Relaxed structures: Cr4AlTe8

One point defect at a time was put into Cr4AlTe8: Cr vacancy; Te vacancy (3-fold site). The perfect cell has 26 atoms. Its lattice was held, and the atoms relaxed.

A neutral Cr vacancy in Cr4AlTe8 (F-43m), 26-atom cell, spin-polarized, relaxed in r2SCAN:
25
Lattice="-5.6609 -5.6609 0 -5.6609 5.6609 0 0 0 -11.3218" pbc="T T T"
Cr -6.995 -1.406 -9.951
Te -4.291 -1.37 -9.96
Te -6.97 1.309 -9.964
Cr -4.255 1.334 -9.951
Te -4.133 4.133 -9.823
Te -1.468 1.468 -9.745
Te -7.188 -1.541 -7.169
Te -4.12 1.527 -7.169
Te -9.899 1.283 -6.968
Te -6.944 4.238 -6.968
Cr -4.305 4.305 -7.028
Al -5.751 0.09 -5.751
Cr -4.352 -4.271 -4.331
Cr -1.39 -1.309 -4.331
Te -1.331 1.331 -4.327
Te -4.344 4.344 -4.325
Te -4.202 -1.458 -4.17
Te -7.231 1.57 -4.132
Te -4.144 -4.121 -1.542
Te -1.54 -1.516 -1.542
Te -7.022 -1.354 -1.339
Cr -4.328 -1.333 -1.343
Cr -7.013 1.352 -1.343
Te -4.307 1.361 -1.339
Al -0.027 0.027 -0.022

A neutral Cr vacancy in Cr4AlTe8 (F-43m), 26-atom cell, spin-polarized, relaxed in PBEsol:
25
Lattice="-5.5372 -5.5372 0 -5.5372 5.5372 0 0 0 -11.0744" pbc="T T T"
Cr -6.857 -1.308 -9.789
Cr -4.229 1.32 -9.789
Te -4.199 -1.338 -9.728
Te -6.886 1.348 -9.654
Te -1.508 1.508 -9.557
Te -4.056 4.056 -9.591
Te -7.041 -1.571 -7.06
Te -3.966 1.504 -7.06
Cr -4.233 4.233 -6.865
Te -9.617 1.286 -6.808
Te -6.823 4.08 -6.808
Al -5.636 0.099 -5.659
Cr -4.256 -4.202 -4.237
Cr -1.336 -1.282 -4.237
Te -4.211 4.211 -4.205
Te -4.085 -1.452 -4.078
Te -1.3 1.3 -4.117
Te -7.071 1.534 -3.971
Te -9.525 1.53 -1.516
Te -7.067 3.988 -1.516
Te -6.908 -1.395 -1.376
Te -4.142 1.37 -1.376
Cr -4.261 -1.277 -1.314
Cr -6.789 1.251 -1.235
Al -0.057 0.057 -0.047

A neutral Te vacancy (3-fold site) in Cr4AlTe8 (F-43m), 26-atom cell, spin-polarized, relaxed in r2SCAN:
25
Lattice="-5.6609 -5.6609 0 -5.6609 5.6609 0 0 0 -11.3218" pbc="T T T"
Cr -6.991 -1.352 -9.963
Te -4.295 -1.366 -9.96
Te -7.006 1.345 -9.959
Cr -4.309 1.33 -9.963
Te -4.131 4.131 -9.855
Te -1.514 1.514 -9.785
Te -7.208 -1.53 -7.152
Te -4.131 1.547 -7.152
Cr -4.331 4.331 -7.137
Te -9.953 1.334 -6.999
Cr -1.329 1.329 -6.994
Te -6.995 4.292 -6.999
Al -5.703 0.042 -5.701
Cr -4.326 -4.196 -4.329
Cr -1.465 -1.335 -4.329
Te -1.332 1.332 -4.292
Te -4.191 -1.47 -4.129
Te -7.184 1.523 -4.129
Te -9.787 1.484 -1.544
Te -7.144 4.126 -1.544
Te -6.991 -1.361 -1.333
Cr -4.292 -1.369 -1.326
Cr -6.993 1.333 -1.321
Te -4.3 1.33 -1.333
Al -0.02 0.02 -0.016

A neutral Te vacancy (3-fold site) in Cr4AlTe8 (F-43m), 26-atom cell, spin-polarized, relaxed in PBEsol:
25
Lattice="-5.5372 -5.5372 0 -5.5372 5.5372 0 0 0 -11.0744" pbc="T T T"
Te -4.168 -1.369 -9.706
Cr -6.82 -1.32 -9.745
Te -6.871 1.333 -9.72
Cr -4.217 1.283 -9.745
Te -4.012 4.012 -9.617
Te -1.499 1.499 -9.541
Te -7.076 -1.518 -7.013
Te -4.019 1.539 -7.013
Cr -4.261 4.261 -6.957
Te -9.704 1.349 -6.89
Te -6.886 4.167 -6.89
Cr -1.285 1.285 -6.823
Al -5.573 0.036 -5.565
Cr -4.257 -4.129 -4.261
Cr -1.408 -1.28 -4.261
Te -1.343 1.343 -4.164
Te -4.077 -1.46 -4.011
Te -7.056 1.519 -4.026
Te -9.554 1.468 -1.537
Te -7.006 4.016 -1.537
Te -6.852 -1.357 -1.319
Cr -4.199 -1.339 -1.28
Cr -6.833 1.296 -1.291
Te -4.18 1.315 -1.319
Al -0.012 0.012 -0.01
